Relaxed point defects in Pt5Ni6Ru (Pmmm)

Each is one defect in a periodic cell, named by the atoms that it adds and removes. Nearby atoms may have rearranged, and its site needn't be the most stable one. Unless it was free, the lattice is the bulk crystal's, which may come from another functional.

One interstitial H atom (HNi24Pt20Ru4, net moment 35 μB), relaxed in r2SCAN with the lattice free:
49
Lattice="7.5843 0 0 -3.7922 0 7.3821 7.5843 -11.2169 -7.3821" pbc="T T T"
Ni 7.576 -9.282 -5.545
Ni 11.375 -9.282 -5.545
Pt 5.683 -9.253 -3.7
Pt 9.476 -9.248 -3.699
Pt 7.573 -7.361 -3.69
Pt 11.378 -7.361 -3.69
Ni 5.683 -5.608 -3.69
Ni 9.476 -5.608 -3.676
Ni 7.579 -9.289 -1.854
Ni 11.372 -9.289 -1.854
Ni 5.683 -7.301 -1.851
Ni 9.476 -7.301 -1.857
Ni 3.787 -5.608 -1.854
Ni 7.579 -5.608 -1.854
Ni 5.683 -3.916 -1.851
Ni 9.476 -3.916 -1.857
Pt 9.476 -9.253 -0.008
Pt 5.683 -9.248 -0.008
Pt 3.781 -7.361 -0.017
Pt 7.586 -7.361 -0.017
Ni 5.683 -5.608 -0.032
Ni 9.476 -5.608 -0.018
Pt 3.781 -3.856 -0.017
Pt 7.586 -3.856 -0.017
Pt 1.891 -1.964 -0.008
Pt 5.683 -1.969 -0.008
Ni 1.891 -7.302 1.837
Ni 5.683 -7.336 1.837
Ni 3.737 -5.608 1.837
H 5.683 -5.608 1.837
Ni 7.63 -5.608 1.837
Ni 1.891 -3.914 1.837
Ni 5.683 -3.881 1.837
Ni -0.001 -1.935 1.837
Ni 3.784 -1.935 1.837
Ru 1.891 0.001 1.837
Ru 5.683 -0.001 1.837
Pt 0.002 -3.856 3.692
Pt 3.781 -3.856 3.692
Pt 1.891 -1.964 3.683
Pt 5.683 -1.969 3.683
Pt -0.005 0 3.683
Pt 3.787 0 3.683
Ni -0.005 -1.927 5.528
Ni 3.787 -1.927 5.528
Ru -1.901 0 5.528
Ru 1.891 0 5.528
Pt -0.005 0 7.374
Pt 3.787 0 7.374
